Relaxed point defects in InPaO4 (I41/a)

Each is one defect in a periodic cell, named by the atoms that it adds and removes. Nearby atoms may have rearranged, and its site needn't be the most stable one. Unless it was free, the lattice is the bulk crystal's, which may come from another functional.

One O vacancy (In10O39Pa10), relaxed in r2SCAN:
59
Lattice="7.9741 2.658 -5.4488 -2.658 7.9741 -5.4488 -2.658 7.9741 5.4488" pbc="T T T"
O 4.231 13.37 -8.438
O 3.797 10.557 -7.892
Pa 0.036 9.247 -6.871
In 2.691 12.027 -6.893
Pa 5.351 9.373 -6.777
O -1.268 7.719 -5.764
O 1.288 10.842 -5.849
O 6.591 5.547 -5.696
O 4.053 7.822 -5.683
O 4.1 13.037 -5.699
O 4.012 5.148 -5.357
O 1.319 13.479 -5.343
O 1.208 8.22 -5.15
O -1.146 10.339 -5.131
O 4.147 10.422 -5.117
Pa 0.083 11.915 -4.252
In -2.7 9.317 -4.153
In 2.709 9.26 -4.153
In 2.752 4.033 -4.074
Pa -0.02 6.689 -4.111
Pa 5.363 6.693 -4.105
In 2.6 14.576 -4.093
O 1.568 5.492 -3.154
O 3.781 2.503 -3.117
O 1.621 10.745 -3.131
O 3.827 7.94 -2.969
O -1.476 8.055 -3.012
O 1.647 16.073 -2.99
O 3.822 13.293 -2.944
O 4.174 5.351 -2.62
O 1.082 13.249 -2.643
O 1.168 2.557 -2.424
O 1.155 7.928 -2.434
O 4.254 10.799 -2.421
O -1.018 11.034 -2.443
O -0.981 16.065 -2.393
O -1.014 5.578 -2.334
In -0.043 3.959 -1.461
In -0.047 9.378 -1.515
Pa 2.635 6.678 -1.392
In 5.284 9.304 -1.406
Pa 2.65 11.952 -1.411
Pa -2.694 11.95 -1.265
In 0.119 14.599 -1.348
O -1.529 13.62 -0.509
O 1.498 4.982 -0.425
O -1.452 8.351 -0.356
O 1.447 10.372 -0.414
O 3.953 8.178 -0.261
O 1.526 7.657 0.308
O 3.843 10.878 0.262
O -1.409 10.959 0.331
O -1.475 5.607 0.371
O -3.85 13.009 0.415
Pa 2.681 9.259 1.334
Pa -2.568 9.295 1.366
In 0.267 6.349 1.631
O -1.021 8.049 2.391
O -1.585 5.145 3.116
